Relaxed structures: amorphous Si76Ti24 oxide

A learned potential made each cell by melting and quenching, and DFT then relaxed it at 0 K.

A cell of the glass, with its volume free (O66Si25Ti8), relaxed in r2SCAN+rVV10:
99
Lattice="11.6226 0 0 0 11.6226 0 0 0 11.6226" pbc="T T T"
O 1.751 3.171 0.057
Ti 5.951 4.156 0.053
O 11.049 10.846 0.14
Si 6.121 11.412 0.295
O 2.908 6.077 0.528
O 9.477 6.747 0.452
O 5.481 5.757 0.645
Si 8.442 7.995 0.56
Si 4.308 6.876 0.742
O 0.012 8.242 0.78
O 7.174 0.798 1.037
O 9.237 9.287 1.147
Ti 1.035 1.743 1.239
O 7.139 3.407 1.218
Si 10.827 9.601 1.194
O 5.799 10.229 1.379
O 2.882 1.454 1.521
O 7.202 7.692 1.537
Si 6.866 2.042 2.025
O 11.49 2.957 1.992
O 4.521 7.72 2.121
O 5.303 1.859 2.356
Ti 6.032 8.744 2.373
O 0.671 0.582 2.588
Si 3.788 2.166 2.646
O 3.405 3.732 2.679
O 11.258 9.908 2.712
O 7.556 2.046 3.483
Si 11.347 3.399 3.565
O 10.821 4.948 3.627
Si 0.163 11.104 3.653
O 7.026 9.038 3.905
O 3.461 1.556 4.129
O 1.175 3.24 4.267
O 9.417 7.606 4.283
O 10.279 2.537 4.436
Ti 2.808 4.129 4.356
O 2.302 5.832 4.399
O 1.349 10.648 4.648
O 10.587 11.594 4.613
Ti 10.413 6.168 4.88
Si 8.087 8.356 4.912
O 5.834 0.657 5.007
Si 7.117 1.675 5.005
O 4.516 4.208 5.125
Si 4.279 0.909 5.388
Si 9.999 1.259 5.386
O 8.424 1.023 5.65
O 7.268 7.181 5.72
O 6.648 2.939 5.938
O 0.286 6.428 5.923
O 3.562 11.201 5.889
Si 1.834 5.949 5.971
O 8.672 9.404 6.038
O 9.247 5.462 6.057
Si 2 10.811 6.114
Si 5.142 3.396 6.338
O 4.206 2.053 6.56
O 2.192 4.452 6.563
O 2.834 6.967 6.719
Si 8.109 6.337 6.827
O 10.609 1.435 6.869
O 1.957 9.414 6.863
O 1.304 0.294 7.062
Si 9.124 9.033 7.553
O 7.156 5.381 7.667
Si 2.39 8.138 7.716
O 4.918 4.116 7.793
O 8.819 7.444 7.787
O 10.703 9.281 7.848
Si 0.22 1.201 7.866
O 0.912 2.632 8.201
Ti 2.488 3.484 8.261
O 1.084 7.636 8.522
O 8.326 9.929 8.634
Si 5.935 5.084 8.659
O 3.526 8.493 8.767
O 5.107 6.395 9.066
Si 11.614 8.687 9.057
O 5.98 8.899 9.092
O 11.342 0.525 9.267
O 3.289 2.163 9.338
O 2.324 4.797 9.462
Si 4.798 7.909 9.538
Si 7.288 9.518 9.793
O 0.817 9.888 9.801
O 6.498 4.316 9.949
O 10.686 7.841 10.065
Si 0.371 11.29 10.494
O 7.867 8.332 10.721
O 6.937 10.818 10.66
Ti 3.434 1.753 11.072
O 4.528 7.927 11.13
O 1.467 0.643 11.217
Ti 1.839 4.921 11.232
O 4.76 0.493 11.348
O 0.223 5.743 11.339
Si 10.959 7.072 11.476
O 4.445 3.201 11.567

A cell of the glass, with its volume free (O66Si25Ti8), relaxed in r2SCAN+rVV10:
99
Lattice="11.0932 0 0 0 11.0932 0 0 0 11.0932" pbc="T T T"
O 3.416 3.12 0.294
Si 5.81 0.255 0.397
O 8.174 5.616 0.458
O 5.541 1.807 0.634
O 5.952 8.253 0.621
Ti 4.192 8.62 0.753
Si 9.559 4.891 0.873
Si 3.067 5.78 0.851
Si 7.377 8.953 1.01
O 7.077 10.582 1.019
O 0.599 0.294 1.136
O 4.455 10.608 1.117
O 1.664 5.212 1.351
O 3.141 7.314 1.381
O 9.218 3.445 1.552
O 4.368 5.171 1.587
Ti 5.031 3.499 1.698
O 10.314 5.878 1.907
O 6.71 3.684 2.296
O 7.726 8.414 2.481
O 1.71 9.307 2.54
Si 0.676 5.631 2.576
Si 8.141 3.043 2.691
Ti 0.43 10.483 2.698
O 8.032 1.421 2.808
O 10.055 9.436 2.846
Si 4.346 10.596 2.842
O 4.158 9.018 3.046
O 4.254 2.837 3.21
O 5.766 0.074 3.292
O 3.183 0.488 3.38
O 0.565 4.262 3.428
O 1.197 6.876 3.441
Si 8.733 8.971 3.63
Ti 2.486 8.164 3.849
Si 7.224 0.505 3.871
O 8.563 3.631 4.115
Si 3.455 1.883 4.231
O 0.385 0.287 4.323
O 8.037 10.286 4.304
O 2.074 2.534 4.729
O 8.989 7.854 4.751
Si 0.967 3.706 4.877
O 6.891 1.439 5.142
O 3.279 6.933 5.11
O 2.066 9.314 5.208
O 4.304 1.377 5.534
O 10.704 3.223 5.597
Si 9.207 3.855 5.557
O 1.509 4.959 5.745
O 9.107 5.435 5.833
Ti 1.054 10.702 5.841
O 4.006 4.485 5.963
Si 2.899 5.703 6.034
Si 8.998 7.01 6.131
Si 5.744 1.443 6.268
O 8.395 3.065 6.706
O 10.87 9.864 6.804
O 7.63 7.389 6.938
O 10.338 7.324 6.979
O 1.757 0.782 7.102
O 5.736 2.811 7.147
Si 4.973 4.21 7.214
O 6.119 0.256 7.307
O 5.98 5.43 7.339
O 5.01 7.904 7.643
O 2.845 6.087 7.673
Si 11.074 8.545 7.746
Si 6.319 6.968 7.793
O 3.46 10.22 8.049
O 1.545 8.287 8.053
Si 8.57 2.959 8.299
Ti 3.377 8.484 8.348
Si 2.522 0.401 8.483
O 10.157 2.956 8.593
O 4.022 4.057 8.595
Si 6.971 0.25 8.683
O 8.018 10.128 8.822
O 7.772 1.655 8.854
Si 2.726 5.053 8.937
O 1.374 4.205 9.003
O 7.986 4.27 9.032
O 3.524 1.514 9.082
O 10.286 8.736 9.143
O 6.658 6.818 9.375
Si 0.082 3.507 9.72
O 1.466 11.047 9.652
Si 9.23 9.711 9.842
O 5.858 0.101 9.882
Ti 4.47 2.675 10.158
Ti 7.049 5.242 10.198
O 3.657 8.603 10.157
O 3.085 5.806 10.307
O 9.984 11.078 10.297
O 0.5 2.202 10.546
O 5.735 4.074 10.641
Si 0.363 0.595 10.672
O 10.478 4.611 10.663
O 8.587 8.829 11.051
